Relaxed crystal structures

SrTeI (P21/c), relaxed in r2SCAN+rVV10:
{"group": "P2_1/c", "cell": {"a": 9.322, "b": 4.769, "c": 9.653, "beta": 89.53}, "sites": [["Sr", "4e", 0.2545, 0.199, 0.3714], ["I", "4e", 0.6244, 0.2337, 0.3736], ["Te", "4e", -0.0014, 0.1816, 0.1196]]}

Ag3TeI (Pmm2), relaxed in r2SCAN+rVV10:
{"group": "Pmm2", "cell": {"a": 4.734, "b": 4.66, "c": 6.616}, "sites": [["Te", "1a", 0, 0, 0], ["I", "1d", 0.5, 0.5, 0.4767], ["Ag", "1c", 0.5, 0, 0.2189], ["Ag", "1c", 0.5, 0, 0.7725], ["Ag", "1b", 0, 0.5, 0.7813]]}

Ag3TeI (Pmmn), relaxed in r2SCAN+rVV10:
{"group": "Pmmn", "origin": 2, "cell": {"a": 4.745, "b": 8.143, "c": 7.964}, "sites": [["Te", "2a", 0.25, 0.25, 0.1154], ["I", "2b", 0.25, 0.75, 0.3662], ["Ag", "2a", 0.25, 0.25, 0.454], ["Ag", "4e", 0.25, 0.5826, 0.0181]]}

In3TeI (Cmcm), relaxed in r2SCAN+rVV10:
{"group": "Cmcm", "cell": {"a": 4.402, "b": 12.931, "c": 12.52}, "sites": [["Te", "4a", 0, 0, 0], ["I", "4c", 0, 0.3623, 0.25], ["In", "4c", 0, 1.0568, 0.25], ["In", "8f", 0, 0.663, 0.011]]}

Ag3TeI (Pmmn), relaxed in r2SCAN+rVV10:
{"group": "Pmmn", "origin": 2, "cell": {"a": 4.817, "b": 6.77, "c": 7.575}, "sites": [["Te", "2a", 0.25, 0.25, -0.1067], ["I", "2b", 0.25, 0.75, 0.5153], ["Ag", "2b", 0.25, 0.75, 0.9039], ["Ag", "4e", 0.25, 0.4656, 0.2218]]}

Au3TeI (P21/m), relaxed in r2SCAN+rVV10:
{"group": "P2_1/m", "cell": {"a": 5.64, "b": 5.66, "c": 9.456, "beta": 89.8}, "sites": [["Au", "2a", 0, 0, 0], ["Au", "2b", 0.5, 0, 0], ["Au", "2c", 0, 0, 0.5], ["Te", "2e", 0.7505, 0.25, 0.1903], ["I", "2e", 0.31, 0.75, 0.3558]]}

Ag3TeI (Pmn21), relaxed in r2SCAN+rVV10:
{"group": "Pmn2_1", "cell": {"a": 4.768, "b": 9.591, "c": 6.155}, "sites": [["Ag", "2a", 0, 0.0706, 0], ["Ag", "2a", 0, 0.0886, 0.4757], ["Ag", "2a", 0, 0.6169, 0.411], ["Te", "2a", 0, 0.837, 0.7093], ["I", "2a", 0, 0.3687, 0.665]]}

Ag3TeI (Pmmn), relaxed in r2SCAN+rVV10:
{"group": "Pmmn", "origin": 2, "cell": {"a": 4.776, "b": 6.081, "c": 9.064}, "sites": [["Ag", "2a", 0.25, 0.25, 0.1953], ["Ag", "4e", 0.25, 0.003, 0.9115], ["Te", "2b", 0.25, 0.75, 0.1856], ["I", "2b", 0.25, 0.75, 0.6179]]}

Cu3TeI (P21), relaxed in r2SCAN+rVV10:
{"group": "P2_1", "cell": {"a": 4.717, "b": 5.004, "c": 9.983, "beta": 89.82}, "sites": [["Cu", "2a", 0.0714, 0.0442, -0.0011], ["Cu", "2a", 0.57, -0.1011, 1.0026], ["Cu", "2a", 0.7528, 0.5, 0.4038], ["Te", "2a", 0.7493, 0.224, 0.177], ["I", "2a", 0.2518, 0.7314, 0.3779]]}
